Relaxed structures from a DFT study of the gas-phase reaction CoCp2 + Si(OH)4 → Co(OSi(OH)3)Cp + CpH; second reactant: a molecular model of a silanol, in a model with no Si-H, surface modeled: silica

They can include metastable forms and fragments. Learned potentials proposed many of the starting structures.

A free molecule (4 H, 4 O and 1 Si atoms, singlet), relaxed in ωB97X-D3(BJ):
9
pbc="F F F"
O -0.459 1.562 0.157
H -1.195 1.853 -0.388
Si 0 0.001 0
O 0.862 -0.368 1.34
H 0.56 0.02 2.167
O -1.369 -0.866 -0.221
H -1.268 -1.742 -0.603
O 0.966 -0.327 -1.279
H 1.902 -0.133 -1.173

A free molecule (5 C, 1 Co, 8 H, 4 O and 1 Si atoms, quartet), relaxed in ωB97X-D3(BJ):
19
pbc="F F F"
Co 0.596 -0.367 -0.717
C 1.562 1.082 0.734
H 0.998 1.869 1.234
C 2.174 1.177 -0.545
H 2.202 2.066 -1.176
C 2.74 -0.095 -0.861
H 3.306 -0.342 -1.76
C 2.47 -0.975 0.232
H 2.779 -2.017 0.308
C 1.741 -0.243 1.213
H 1.361 -0.638 2.155
O -1.16 -0.634 -1.083
Si -2.426 -0.237 -0.181
O -3.771 -0.061 -1.118
H -3.606 0.236 -2.017
O -2.036 1.141 0.635
H -2.675 1.418 1.299
O -2.845 -1.331 0.974
H -3.41 -2.049 0.674

A free molecule (5 C, 1 Co, 8 H, 4 O and 1 Si atoms, doublet), relaxed in ωB97X-D3(BJ):
19
pbc="F F F"
Co 0.076 0.284 -0.048
C 0.461 2.206 0.61
H 1.094 2.403 1.475
C 0.901 2.12 -0.747
H 1.927 2.228 -1.097
C -0.219 1.753 -1.528
H -0.214 1.546 -2.599
C -1.374 1.694 -0.668
H -2.386 1.439 -0.98
C -0.958 2.001 0.644
H -1.581 2.002 1.538
O 0.892 -0.844 1.229
Si 0.384 -2.212 0.61
O 1.526 -3.346 0.31
H 2.424 -3.01 0.226
O -0.877 -3.02 1.271
H -0.673 -3.865 1.683
O -0.262 -1.55 -0.829
H -1.141 -1.83 -1.101

The products' complex (10 C, 1 Co, 14 H, 4 O and 1 Si atoms, doublet), relaxed in ωB97X-D3(BJ):
30
pbc="F F F"
Co 0.117 -0.083 0.093
C 1.97 0.444 1.025
H 2.365 1.458 1.07
C 1.126 -0.172 1.964
H 0.702 0.278 2.861
C 0.796 -1.482 1.47
H 0.117 -2.187 1.95
C 1.497 -1.695 0.251
H 1.455 -2.589 -0.371
C 2.163 -0.483 -0.059
H 2.756 -0.285 -0.951
C 0.857 0.505 -2.897
H 0.434 0.642 -3.91
C 1.703 1.691 -2.512
H 2.645 1.95 -3.001
C 1.133 2.355 -1.49
H 1.517 3.258 -1.01
C -0.117 1.67 -1.092
H -0.902 2.12 -0.483
C -0.267 0.541 -1.885
H -1.204 -0.001 -2.014
O -4.115 -0.515 1.424
H -4.326 0.316 0.99
Si -2.496 -0.816 1.568
O -1.904 -0.281 3.015
H -2.326 -0.675 3.785
O -2.393 -2.465 1.657
H -3.016 -2.936 1.097
O -1.702 -0.116 0.376
H 1.414 -0.445 -2.923
